Relaxed structures from a DFT study of Sn on Si's site at the C core of the basal 90° Shockley partial in SiC (P63mc)

They can include metastable forms and reference structures, such as a clean host or a free molecule. Learned potentials proposed many of the starting structures, and made any amorphous part.

The defect in the dipole's cell (C448Si447Sn, charge -1, net moment 1 μB), relaxed in r2SCAN:
896
Lattice="19.5527 -20.1928 -1.5565 17.7566 20.1928 1.5522 0 0 12.3107" pbc="T T T"
C 8.885 -5.495 -0.056
Si 8.893 -2.388 -0.124
C 17.573 -17.964 -0.012
Si 19.365 -17.342 -0.005
C 19.452 -15.449 -0.008
Si 15.939 -14.792 -0.011
Si 21.242 -14.825 -0.008
C 15.97 -12.903 -0.012
C 21.283 -12.921 -0.012
Si 14.206 -12.271 -0.012
Si 19.512 -12.287 -0.011
Si 24.853 -12.312 -0.017
C 14.205 -10.398 -0.014
C 19.521 -10.395 -0.012
C 24.865 -10.398 -0.014
Si 12.429 -9.783 -0.015
Si 17.743 -9.764 -0.012
Si 23.084 -9.756 -0.012
Si 28.433 -9.759 -0.015
C 12.411 -7.911 -0.02
C 17.722 -7.872 -0.013
C 23.077 -7.845 -0.011
C 28.442 -7.829 -0.009
Si 8.884 -7.343 -0.032
Si 14.17 -7.274 -0.016
Si 19.491 -7.24 -0.012
Si 24.858 -7.198 -0.01
Si 30.234 -7.205 -0.017
C 14.129 -5.401 -0.015
C 19.44 -5.351 -0.012
C 24.831 -5.286 -0.005
C 30.259 -5.287 -0.021
Si 5.403 -4.816 -0.011
Si 10.636 -4.845 -0.031
Si 15.874 -4.746 -0.013
Si 21.204 -4.707 -0.013
Si 32.079 -4.689 -0.011
Si 26.62 -4.618 0.029
C 10.622 -2.999 -0.035
C 5.476 -2.934 -0.002
C 15.779 -2.859 -0.009
C 21.093 -2.812 -0.016
C 32.16 -2.783 -0.016
Si 13.987 -2.251 -0.013
Si 3.778 -2.242 0.021
Si 19.272 -2.198 -0.012
Si 24.646 -2.116 0.009
Si 30.373 -2.106 -0.029
C 13.81 -0.374 0.022
C 19.072 -0.313 -0.01
C 36.002 -0.304 -0.003
Si 11.985 0.197 0.028
C 26.566 -2.683 0.089
C 4.027 -0.352 0.083
Si 5.913 0.223 0.134
Si 27.174 0.539 0.367
Si 9.334 0.2 1.285
C 8.043 -3.067 1.414
Si 25.085 0.535 1.4
C 8.964 2.103 1.443
C 20.221 -17.98 1.538
Si 22.03 -17.364 1.544
C 22.115 -15.466 1.534
C 16.804 -15.431 1.528
Si 23.918 -14.853 1.527
Si 18.583 -14.807 1.528
C 13.327 -12.88 1.527
C 18.622 -12.911 1.527
C 23.952 -12.939 1.524
Si 16.857 -12.279 1.526
Si 22.178 -12.296 1.527
C 11.55 -10.408 1.525
C 16.86 -10.396 1.525
C 22.191 -10.395 1.527
C 27.54 -10.408 1.523
Si 9.773 -9.803 1.524
Si 15.084 -9.772 1.525
Si 20.409 -9.762 1.527
Si 25.761 -9.755 1.525
C 9.764 -7.941 1.513
C 15.063 -7.89 1.522
C 20.393 -7.862 1.527
C 25.763 -7.832 1.528
Si 11.525 -7.311 1.52
Si 16.824 -7.254 1.525
Si 22.168 -7.226 1.527
Si 27.549 -7.188 1.534
C 6.245 -5.469 1.526
C 11.5 -5.449 1.519
C 16.775 -5.371 1.526
C 22.122 -5.331 1.528
C 27.557 -5.267 1.545
Si 8.018 -4.894 1.479
Si 13.235 -4.777 1.521
Si 18.528 -4.725 1.526
Si 23.894 -4.676 1.531
Si 29.384 -4.655 1.532
C 13.155 -2.891 1.528
C 18.419 -2.833 1.527
C 23.781 -2.782 1.532
C 29.454 -2.758 1.532
Si 6.361 -2.369 1.55
Si 11.371 -2.3 1.514
Si 16.613 -2.216 1.531
Si 21.945 -2.175 1.528
Si 33.113 -2.173 1.528
C 16.412 -0.331 1.55
C 21.705 -0.293 1.525
C 33.354 -0.28 1.501
Si 19.906 0.328 1.532
Si 35.155 0.337 1.526
Si 29.925 0.396 1.524
C 19.738 2.22 1.535
C 24.918 2.387 1.548
Si 16.178 2.821 1.545
Si 21.478 2.865 1.534
Si 31.857 2.896 1.544
C 5.244 4.694 1.543
C 10.693 4.659 1.528
C 16.079 4.714 1.538
C 21.404 4.75 1.542
C 31.921 4.782 1.543
Si 7.055 5.304 1.514
Si 12.474 5.314 1.533
Si 17.846 5.356 1.539
Si 23.153 5.404 1.549
Si 28.429 5.461 1.547
C 7.075 7.23 1.53
C 12.446 7.23 1.537
C 17.804 7.252 1.541
C 23.122 7.282 1.546
C 28.428 7.324 1.542
Si 10.656 7.861 1.54
Si 16.017 7.869 1.541
Si 21.345 7.887 1.543
Si 26.653 7.919 1.548
C 10.66 9.779 1.543
C 16.008 9.765 1.543
C 21.329 9.763 1.542
C 26.645 9.778 1.539
Si 14.231 10.404 1.544
Si 19.558 10.395 1.543
Si 24.869 10.386 1.541
C 14.251 12.311 1.547
C 19.569 12.285 1.546
C 24.866 12.251 1.538
Si 16.039 12.93 1.547
Si 21.345 12.897 1.545
C 21.382 14.776 1.548
C 2.876 -2.875 1.551
Si 27.662 -2.092 1.606
C 11.13 -0.429 1.571
C 1.329 -0.319 1.558
Si 3.137 0.298 1.578
Si 14.586 0.281 1.567
C 3.334 2.191 1.562
C 14.424 2.179 1.557
C 30.083 2.29 1.558
Si 10.768 2.745 1.552
Si 5.162 2.788 1.562
Si 26.667 2.993 1.599
C 26.669 4.848 1.572
C 16.092 14.824 1.551
Si 17.887 15.449 1.553
C 17.996 17.344 1.56
Si 16.25 17.994 1.555
C 28.156 -0.238 1.736
C 6.721 -0.536 1.795
C 8.251 -0.539 2.563
Si 8.793 -2.367 2.934
C 8.875 -5.493 3.034
Si 10.611 -4.83 3.048
Si 24.688 -2.12 3.041
C 24.421 -0.237 2.996
C 30.816 -0.248 3.014
Si 22.566 0.36 3.042
Si 7.941 2.719 2.99
C 7.952 4.644 3.035
C 17.566 -17.963 3.067
Si 19.357 -17.34 3.071
C 19.448 -15.447 3.069
Si 15.949 -14.779 3.067
Si 21.238 -14.821 3.069
C 15.977 -12.895 3.067
C 21.28 -12.919 3.066
Si 14.209 -12.273 3.067
Si 19.51 -12.287 3.066
Si 24.855 -12.313 3.06
C 14.207 -10.401 3.065
C 19.52 -10.395 3.066
C 24.867 -10.399 3.064
Si 12.431 -9.789 3.062
Si 17.742 -9.765 3.065
Si 23.085 -9.757 3.065
Si 28.434 -9.761 3.064
C 12.416 -7.921 3.055
C 17.721 -7.873 3.064
C 23.078 -7.846 3.066
C 28.442 -7.83 3.073
Si 8.882 -7.345 3.052
Si 14.172 -7.278 3.059
Si 19.49 -7.241 3.065
Si 24.86 -7.2 3.067
Si 30.234 -7.205 3.075
C 14.131 -5.403 3.057
C 19.438 -5.353 3.065
C 24.834 -5.29 3.067
C 30.261 -5.287 3.083
Si 5.402 -4.823 3.075
Si 15.872 -4.743 3.063
Si 21.202 -4.708 3.066
Si 32.085 -4.696 3.075
Si 26.623 -4.621 3.074
C 5.478 -2.948 3.093
C 10.563 -2.944 3.054
C 15.771 -2.852 3.067
C 21.087 -2.817 3.065
C 32.179 -2.801 3.079
C 26.575 -2.688 3.077
Si 3.773 -2.251 3.092
Si 13.973 -2.246 3.069
Si 19.27 -2.199 3.066
Si 30.41 -2.11 3.07
C 3.955 -0.352 3.122
C 13.706 -0.364 3.121
C 19.063 -0.315 3.064
C 35.99 -0.302 3.078
Si 0.493 0.32 3.099
Si 17.264 0.311 3.073
Si 32.559 0.362 3.052
C 6.059 2.128 3.081
C 11.671 2.117 3.104
C 17.095 2.205 3.076
C 22.366 2.247 3.075
C 32.707 2.257 3.077
C 27.53 2.379 3.146
Si 13.466 2.776 3.083
Si 18.841 2.844 3.073
Si 24.079 2.93 3.097
Si 34.481 2.872 3.077
Si 29.278 3.001 3.092
C 13.383 4.68 3.075
C 18.751 4.731 3.076
C 24.037 4.801 3.098
C 29.302 4.853 3.082
Si 9.762 5.277 3.064
Si 15.163 5.333 3.077
Si 20.508 5.374 3.079
Si 25.787 5.447 3.105
Si 31.071 5.439 3.081
C 9.759 7.21 3.075
C 15.126 7.239 3.079
C 20.468 7.262 3.081
C 25.773 7.312 3.09
Si 7.978 7.861 3.071
Si 13.335 7.859 3.078
Si 18.687 7.878 3.08
Si 23.997 7.905 3.085
Si 29.312 7.923 3.081
C 13.333 9.769 3.082
C 18.673 9.765 3.082
C 23.984 9.769 3.08
Si 11.555 10.421 3.082
Si 16.899 10.399 3.082
Si 22.211 10.388 3.082
C 11.568 12.346 3.085
C 16.917 12.297 3.085
C 22.212 12.265 3.083
Si 18.698 12.917 3.086
Si 23.986 12.863 3.078
Si 13.366 12.952 3.084
C 18.747 14.806 3.09
C 13.409 14.853 3.086
Si 20.533 15.425 3.091
Si 15.219 15.467 3.089
C 15.322 17.366 3.091
Si 18.902 17.977 3.101
Si 5.753 0.234 3.171
Si 11.816 0.213 3.16
Si 27.877 0.567 3.44
Si 8.317 0.203 4.34
C 8.046 -3.016 4.521
Si 29.969 0.542 4.472
C 8.791 2.077 4.521
C 20.217 -17.978 4.608
Si 22.023 -17.359 4.612
C 22.113 -15.462 4.606
C 16.802 -15.433 4.607
Si 18.582 -14.808 4.609
Si 23.916 -14.848 4.6
C 13.325 -12.887 4.606
C 18.622 -12.912 4.606
C 23.951 -12.937 4.598
Si 16.857 -12.279 4.606
Si 22.178 -12.295 4.603
C 11.552 -10.409 4.602
C 16.86 -10.396 4.605
C 22.191 -10.394 4.604
C 27.539 -10.409 4.6
Si 9.775 -9.809 4.6
Si 15.084 -9.771 4.603
Si 20.41 -9.76 4.604
Si 25.761 -9.755 4.603
C 9.766 -7.949 4.589
C 15.062 -7.889 4.6
C 20.395 -7.86 4.604
C 25.761 -7.83 4.607
Si 11.528 -7.321 4.588
Si 16.824 -7.254 4.602
Si 22.171 -7.223 4.604
Si 27.544 -7.179 4.612
C 6.251 -5.468 4.606
C 11.506 -5.461 4.579
C 16.773 -5.37 4.602
C 22.129 -5.326 4.604
C 27.535 -5.243 4.624
Si 8.016 -4.873 4.568
Si 13.245 -4.795 4.597
Si 18.528 -4.726 4.603
Si 23.906 -4.669 4.603
Si 29.338 -4.604 4.608
C 2.878 -2.868 4.63
C 13.179 -2.916 4.602
C 18.418 -2.834 4.604
C 23.816 -2.767 4.595
C 29.336 -2.63 4.605
Si 11.406 -2.368 4.618
Si 6.366 -2.304 4.627
Si 16.615 -2.216 4.604
Si 21.958 -2.173 4.596
Si 33.123 -2.173 4.61
C 1.345 -0.318 4.646
C 16.423 -0.33 4.608
C 21.71 -0.294 4.572
C 33.353 -0.281 4.607
Si 14.607 0.286 4.618
Si 19.912 0.328 4.59
Si 35.15 0.338 4.618
Si 25.126 0.387 4.596
C 3.357 2.188 4.641
C 14.417 2.18 4.61
C 19.74 2.22 4.608
C 24.964 2.285 4.629
C 30.141 2.392 4.621
Si 10.69 2.677 4.598
Si 5.198 2.779 4.638
Si 16.178 2.823 4.61
Si 21.476 2.866 4.611
Si 31.89 2.939 4.618
C 10.657 4.619 4.608
C 5.253 4.687 4.622
C 16.082 4.714 4.614
C 21.403 4.751 4.617
C 26.667 4.835 4.648
C 31.941 4.811 4.619
Si 7.064 5.292 4.595
Si 12.457 5.292 4.611
Si 17.848 5.356 4.615
Si 23.147 5.417 4.625
Si 28.429 5.45 4.63
C 7.079 7.222 4.607
C 12.438 7.216 4.615
C 17.804 7.252 4.618
C 23.119 7.291 4.623
C 28.429 7.317 4.623
Si 10.654 7.854 4.613
Si 16.017 7.87 4.617
Si 21.343 7.89 4.621
Si 26.654 7.916 4.626
C 10.659 9.775 4.618
C 16.009 9.766 4.62
C 21.328 9.765 4.621
C 26.645 9.774 4.616
Si 14.231 10.405 4.62
Si 19.558 10.396 4.621
Si 24.869 10.383 4.619
C 24.865 12.25 4.616
C 14.25 12.313 4.623
C 19.568 12.284 4.624
Si 16.039 12.93 4.624
Si 21.344 12.895 4.623
C 16.091 14.825 4.627
C 21.38 14.774 4.628
Si 17.887 15.45 4.63
C 17.994 17.348 4.637
Si 16.246 17.995 4.633
Si 27.383 -2.064 4.672
C 6.566 -0.407 4.722
Si 3.167 0.296 4.676
Si 26.673 2.975 4.674
C 11.017 -0.54 4.817
C 26.9 -0.232 4.797
C 9.474 -0.561 5.541
Si 8.97 -2.392 5.988
C 17.573 -17.964 6.143
Si 19.364 -17.342 6.149
C 19.452 -15.448 6.147
Si 15.939 -14.793 6.145
Si 21.241 -14.824 6.147
C 15.971 -12.903 6.144
C 21.283 -12.921 6.144
Si 14.207 -12.272 6.143
Si 19.512 -12.287 6.144
Si 24.852 -12.312 6.137
C 14.206 -10.4 6.142
C 19.521 -10.395 6.143
C 24.865 -10.398 6.142
Si 12.43 -9.787 6.141
Si 17.743 -9.764 6.142
Si 23.084 -9.756 6.143
Si 28.433 -9.759 6.139
C 12.412 -7.915 6.136
C 17.722 -7.872 6.141
C 23.077 -7.845 6.144
C 28.442 -7.829 6.146
Si 8.883 -7.355 6.125
Si 14.171 -7.279 6.14
Si 19.491 -7.241 6.142
Si 24.859 -7.198 6.145
Si 30.234 -7.205 6.138
C 8.887 -5.51 6.101
C 14.131 -5.405 6.14
C 19.44 -5.352 6.141
C 24.831 -5.286 6.149
C 30.259 -5.287 6.134
Si 10.642 -4.89 6.135
Si 5.403 -4.815 6.143
Si 15.875 -4.747 6.142
Si 21.205 -4.707 6.141
Si 32.079 -4.688 6.144
C 10.65 -3.064 6.14
C 15.78 -2.857 6.145
C 21.095 -2.812 6.137
C 32.159 -2.782 6.14
Si 13.991 -2.252 6.146
Si 19.276 -2.198 6.139
Si 30.373 -2.106 6.126
C 19.083 -0.313 6.137
C 24.242 -0.262 6.1
C 30.639 -0.215 6.079
Si 17.274 0.311 6.142
Si 22.5 0.35 6.123
Si 32.492 0.373 6.125
C 11.703 2.118 6.106
C 17.097 2.205 6.144
C 22.356 2.246 6.147
Si 7.956 2.715 6.108
Si 13.483 2.791 6.137
Si 18.844 2.842 6.148
C 7.958 4.643 6.133
C 13.391 4.688 6.149
Si 9.763 5.28 6.144
C 9.76 7.212 6.15
Si 7.979 7.861 6.148
Si 26.62 -4.618 6.185
C 5.477 -2.932 6.15
C 26.567 -2.683 6.245
Si 3.779 -2.241 6.175
Si 24.647 -2.116 6.164
C 13.805 -0.364 6.157
C 4.034 -0.348 6.237
C 35.998 -0.303 6.15
Si 11.999 0.22 6.194
Si 0.483 0.322 6.168
C 6.09 2.139 6.196
C 32.695 2.258 6.156
C 27.518 2.355 6.225
Si 24.073 2.935 6.152
Si 29.27 2.949 6.175
Si 34.477 2.869 6.159
C 18.753 4.731 6.154
C 24.034 4.803 6.157
C 29.296 4.822 6.168
Si 15.168 5.338 6.151
Si 20.509 5.374 6.157
Si 25.787 5.444 6.18
Si 31.065 5.428 6.16
C 15.128 7.241 6.155
C 20.469 7.262 6.159
C 25.773 7.31 6.167
Si 13.337 7.859 6.153
Si 18.688 7.878 6.158
Si 23.997 7.903 6.163
Si 29.313 7.923 6.159
C 13.335 9.767 6.156
C 18.674 9.765 6.159
C 23.984 9.768 6.159
Si 11.557 10.417 6.157
Si 16.899 10.399 6.159
Si 22.212 10.389 6.16
C 11.574 12.335 6.162
C 16.916 12.298 6.162
C 22.214 12.266 6.161
Si 13.368 12.95 6.163
Si 18.698 12.917 6.163
Si 23.989 12.863 6.157
C 13.414 14.849 6.168
C 18.747 14.807 6.168
Si 20.533 15.428 6.169
Si 15.221 15.466 6.167
C 15.327 17.364 6.171
Si 18.903 17.979 6.18
Si 5.917 0.24 6.303
Si 27.174 0.539 6.524
Si 9.424 0.189 7.399
C 8.064 -3.032 7.533
Si 8.027 -4.878 7.621
Si 25.085 0.535 7.556
C 8.98 2.088 7.588
Si 10.786 2.749 7.63
C 20.221 -17.981 7.691
Si 22.029 -17.365 7.695
C 22.115 -15.467 7.688
C 16.805 -15.431 7.683
Si 23.918 -14.854 7.682
Si 18.583 -14.807 7.684
C 13.328 -12.88 7.683
C 18.623 -12.911 7.683
C 23.953 -12.94 7.68
Si 16.857 -12.279 7.682
Si 22.179 -12.296 7.682
C 11.551 -10.408 7.682
C 16.861 -10.397 7.681
C 22.191 -10.395 7.682
C 27.537 -10.402 7.678
Si 9.774 -9.805 7.681
Si 15.085 -9.773 7.681
Si 20.409 -9.762 7.682
Si 25.759 -9.753 7.68
C 9.765 -7.943 7.671
C 15.064 -7.891 7.678
C 20.393 -7.862 7.682
C 25.762 -7.83 7.684
Si 11.529 -7.32 7.682
Si 16.825 -7.255 7.68
Si 22.168 -7.226 7.682
Si 27.549 -7.187 7.689
C 6.252 -5.461 7.677
C 11.509 -5.463 7.685
C 16.777 -5.372 7.679
C 22.122 -5.331 7.683
C 27.557 -5.267 7.701
Si 13.243 -4.784 7.68
Si 18.531 -4.727 7.68
Si 23.894 -4.676 7.686
Si 29.384 -4.655 7.687
C 2.871 -2.876 7.7
C 13.175 -2.899 7.685
C 18.426 -2.835 7.679
C 23.781 -2.782 7.687
C 29.454 -2.758 7.688
Si 6.366 -2.363 7.694
Si 11.398 -2.316 7.671
Si 16.625 -2.217 7.682
Si 21.945 -2.176 7.682
Si 33.112 -2.173 7.684
C 11.191 -0.44 7.71
C 1.32 -0.318 7.706
C 16.445 -0.332 7.681
C 21.705 -0.293 7.679
C 33.353 -0.28 7.657
Si 3.123 0.301 7.722
Si 14.64 0.286 7.691
Si 19.907 0.327 7.686
Si 35.154 0.337 7.681
Si 29.925 0.396 7.679
C 3.328 2.195 7.704
C 14.438 2.183 7.669
C 19.738 2.22 7.69
C 30.083 2.29 7.713
C 24.917 2.387 7.704
Si 5.154 2.797 7.697
Si 16.187 2.826 7.68
Si 21.478 2.865 7.69
Si 31.857 2.896 7.7
C 5.241 4.699 7.693
C 10.695 4.661 7.682
C 16.084 4.718 7.69
C 21.404 4.75 7.697
C 26.669 4.848 7.728
C 31.921 4.782 7.699
Si 7.055 5.303 7.67
Si 12.477 5.317 7.691
Si 17.849 5.358 7.692
Si 23.153 5.404 7.704
Si 28.429 5.461 7.703
C 7.075 7.229 7.684
C 12.447 7.232 7.694
C 17.805 7.253 7.695
C 23.123 7.282 7.702
C 28.429 7.324 7.697
Si 10.656 7.862 7.688
Si 16.018 7.871 7.695
Si 21.345 7.887 7.699
Si 26.653 7.917 7.704
C 10.66 9.78 7.694
C 16.009 9.766 7.697
C 21.33 9.764 7.698
C 26.645 9.775 7.695
Si 14.231 10.405 7.696
Si 19.559 10.395 7.699
Si 24.868 10.382 7.697
C 24.865 12.247 7.694
C 14.25 12.311 7.701
C 19.569 12.285 7.701
Si 16.039 12.93 7.702
Si 21.345 12.897 7.7
C 16.091 14.824 7.706
C 21.383 14.777 7.703
Si 17.886 15.448 7.707
C 17.993 17.344 7.714
Si 16.248 17.994 7.709
Si 27.662 -2.092 7.761
Si 26.667 2.993 7.755
C 6.734 -0.529 7.927
C 28.156 -0.238 7.892
C 8.274 -0.538 8.665
Si 8.805 -2.359 9.081
C 11.801 2.075 9.063
Si 7.884 2.695 9.123
C 17.569 -17.964 9.223
Si 19.361 -17.342 9.228
C 19.45 -15.448 9.225
Si 15.95 -14.78 9.223
Si 21.24 -14.824 9.225
C 15.977 -12.895 9.222
C 21.281 -12.921 9.222
Si 14.209 -12.273 9.223
Si 19.511 -12.287 9.222
Si 24.856 -12.314 9.216
C 14.207 -10.401 9.221
C 19.521 -10.396 9.221
C 24.867 -10.399 9.219
Si 12.432 -9.789 9.22
Si 17.742 -9.765 9.22
Si 23.085 -9.757 9.221
Si 28.433 -9.758 9.22
C 12.418 -7.922 9.216
C 17.721 -7.874 9.22
C 23.077 -7.846 9.221
C 28.442 -7.828 9.229
Si 8.883 -7.335 9.205
Si 14.173 -7.277 9.216
Si 19.49 -7.242 9.22
Si 24.859 -7.199 9.222
Si 30.234 -7.204 9.23
C 8.877 -5.479 9.183
C 14.136 -5.404 9.214
C 19.439 -5.353 9.221
C 24.833 -5.289 9.222
C 30.261 -5.287 9.239
Si 5.401 -4.823 9.224
Si 10.617 -4.817 9.207
Si 15.879 -4.746 9.219
Si 21.202 -4.709 9.221
Si 32.086 -4.696 9.23
Si 26.623 -4.62 9.229
C 5.474 -2.951 9.23
C 10.571 -2.932 9.201
C 15.79 -2.859 9.22
C 21.088 -2.817 9.22
C 32.179 -2.801 9.235
C 26.574 -2.688 9.232
Si 3.768 -2.252 9.237
Si 14.002 -2.247 9.224
Si 19.271 -2.2 9.222
Si 24.687 -2.12 9.196
Si 30.411 -2.111 9.225
C 13.824 -0.369 9.219
C 19.064 -0.316 9.219
C 35.989 -0.302 9.233
C 24.419 -0.237 9.153
C 30.817 -0.248 9.17
Si 11.987 0.202 9.238
Si 17.265 0.309 9.227
Si 22.563 0.359 9.199
Si 32.56 0.362 9.208
C 6.016 2.128 9.21
C 17.087 2.204 9.226
C 22.363 2.246 9.232
C 32.708 2.256 9.232
Si 13.51 2.788 9.204
Si 18.837 2.843 9.227
Si 34.482 2.872 9.233
Si 29.278 3.001 9.248
C 7.953 4.633 9.188
C 13.394 4.691 9.229
C 18.751 4.731 9.231
C 29.302 4.853 9.238
Si 9.757 5.306 9.209
Si 15.169 5.34 9.231
Si 20.507 5.374 9.235
Si 31.072 5.439 9.237
C 9.752 7.231 9.217
C 15.13 7.244 9.233
C 20.468 7.262 9.237
C 25.773 7.312 9.246
Si 7.975 7.869 9.224
Si 13.34 7.869 9.233
Si 18.687 7.878 9.235
Si 23.997 7.904 9.241
Si 29.312 7.922 9.237
C 13.335 9.775 9.235
C 18.673 9.765 9.237
C 23.984 9.769 9.237
Si 11.554 10.422 9.235
Si 16.899 10.399 9.237
Si 22.212 10.39 9.237
C 11.568 12.347 9.24
C 16.916 12.297 9.24
C 22.215 12.268 9.238
Si 18.697 12.917 9.241
Si 23.989 12.867 9.233
Si 13.366 12.952 9.239
C 18.746 14.805 9.245
C 13.409 14.853 9.241
Si 20.532 15.424 9.244
Si 15.218 15.467 9.244
C 15.321 17.366 9.246
C 3.93 -0.355 9.256
Si 5.719 0.235 9.291
Si 0.491 0.319 9.252
C 27.53 2.379 9.302
Si 24.077 2.93 9.253
C 24.036 4.801 9.254
Si 25.787 5.446 9.261
Si 18.898 17.978 9.253
Si 27.877 0.567 9.596
Si 8.255 0.153 10.526
Si 29.969 0.542 10.628
C 9.766 -7.941 10.743
Si 11.527 -7.309 10.746
C 11.505 -5.446 10.737
Si 8.013 -4.861 10.717
C 8.034 -3.008 10.664
Si 11.405 -2.275 10.749
C 21.705 -0.294 10.73
Si 19.903 0.327 10.75
C 8.575 2.007 10.679
Sn 10.645 2.594 10.75
Si 7.064 5.287 10.749
C 20.221 -17.98 10.766
Si 22.029 -17.363 10.772
C 22.115 -15.466 10.763
C 16.803 -15.433 10.762
Si 23.918 -14.854 10.757
Si 18.583 -14.809 10.764
C 13.324 -12.887 10.762
C 18.623 -12.912 10.762
C 23.953 -12.94 10.755
Si 16.857 -12.279 10.762
Si 22.179 -12.297 10.759
C 11.551 -10.407 10.758
C 16.86 -10.396 10.761
C 22.191 -10.395 10.759
C 27.536 -10.404 10.756
Si 9.774 -9.803 10.755
Si 15.084 -9.77 10.759
Si 20.41 -9.761 10.76
Si 25.76 -9.752 10.758
C 15.063 -7.888 10.757
C 20.395 -7.86 10.76
C 25.76 -7.828 10.762
Si 16.825 -7.254 10.759
Si 22.171 -7.223 10.76
Si 27.544 -7.178 10.768
C 6.249 -5.465 10.758
C 16.776 -5.372 10.759
C 22.129 -5.326 10.76
C 27.535 -5.243 10.78
Si 13.245 -4.78 10.751
Si 18.529 -4.726 10.76
Si 23.905 -4.669 10.759
Si 29.338 -4.604 10.764
C 2.88 -2.869 10.783
C 13.179 -2.91 10.751
C 18.421 -2.835 10.761
C 23.815 -2.766 10.751
C 29.336 -2.629 10.76
Si 6.345 -2.306 10.767
Si 16.619 -2.218 10.763
Si 21.956 -2.173 10.753
Si 33.124 -2.173 10.766
Si 27.382 -2.064 10.827
C 11.3 -0.451 10.784
C 6.482 -0.421 10.82
C 1.343 -0.32 10.8
C 16.431 -0.332 10.769
C 33.355 -0.281 10.763
Si 3.165 0.291 10.827
Si 14.615 0.277 10.776
Si 35.152 0.338 10.775
Si 25.125 0.387 10.752
C 3.351 2.183 10.795
C 14.414 2.178 10.767
C 19.732 2.22 10.765
C 24.964 2.285 10.785
C 30.141 2.392 10.776
Si 5.185 2.772 10.79
Si 16.174 2.821 10.767
Si 21.471 2.865 10.768
Si 31.891 2.939 10.773
Si 26.673 2.975 10.829
C 5.252 4.682 10.777
C 16.083 4.715 10.769
C 10.659 4.775 10.759
C 21.401 4.751 10.773
C 26.667 4.835 10.803
C 31.941 4.811 10.774
Si 12.467 5.323 10.766
Si 17.848 5.356 10.771
Si 23.146 5.417 10.781
Si 28.429 5.45 10.786
C 7.081 7.222 10.762
C 12.45 7.239 10.77
C 17.805 7.252 10.774
C 23.118 7.29 10.779
C 28.428 7.318 10.778
Si 10.653 7.856 10.768
Si 16.019 7.872 10.773
Si 21.343 7.89 10.776
Si 26.654 7.917 10.782
C 10.658 9.778 10.773
C 16.009 9.767 10.775
C 21.328 9.766 10.776
C 26.645 9.775 10.773
Si 14.231 10.407 10.775
Si 19.557 10.396 10.777
Si 24.87 10.386 10.774
C 14.25 12.314 10.778
C 19.568 12.284 10.779
C 24.867 12.254 10.771
Si 16.039 12.931 10.779
Si 21.343 12.896 10.778
C 16.091 14.825 10.782
C 21.38 14.774 10.781
Si 17.887 15.45 10.785
C 17.994 17.348 10.792
Si 16.246 17.994 10.788
C 26.899 -0.232 10.952
C 8.976 -0.579 12
C 30.639 -0.215 12.234
C 24.242 -0.262 12.255
Si 0.49 0.321 12.327
Si 17.256 0.309 12.312
Si 22.498 0.35 12.279
Si 32.493 0.373 12.281
C 17.084 2.203 12.31
C 22.355 2.246 12.302
C 32.696 2.258 12.311
Si 7.898 2.702 12.283
Si 13.506 2.786 12.325
Si 18.836 2.84 12.307
Si 24.072 2.934 12.306
Si 29.27 2.95 12.33
Si 34.478 2.869 12.315
C 7.955 4.639 12.288
C 13.391 4.689 12.305
C 18.75 4.729 12.311
C 24.034 4.803 12.312
C 29.296 4.822 12.323
Si 9.757 5.309 12.306
Si 15.167 5.338 12.307
Si 20.507 5.372 12.313
Si 25.787 5.444 12.335
Si 31.065 5.428 12.315
C 9.753 7.233 12.317
C 15.13 7.243 12.311
C 20.468 7.261 12.315
C 25.772 7.311 12.322
Si 7.975 7.869 12.306
Si 13.34 7.867 12.31
Si 18.687 7.878 12.314
Si 23.997 7.904 12.318
Si 29.312 7.924 12.315
C 13.337 9.772 12.314
C 18.673 9.765 12.315
C 23.985 9.77 12.314
Si 11.556 10.417 12.314
Si 16.899 10.399 12.315
Si 22.212 10.39 12.315
C 11.574 12.335 12.318
C 16.916 12.298 12.318
C 22.215 12.267 12.316
Si 13.368 12.949 12.32
Si 18.697 12.918 12.318
Si 23.989 12.866 12.312
C 13.415 14.849 12.323
C 18.747 14.807 12.322
Si 20.534 15.427 12.323
Si 15.222 15.466 12.323
C 15.328 17.364 12.327
Si 18.904 17.978 12.335
C 6.058 2.128 12.364
C 11.797 2.074 12.449
C 27.518 2.355 12.38
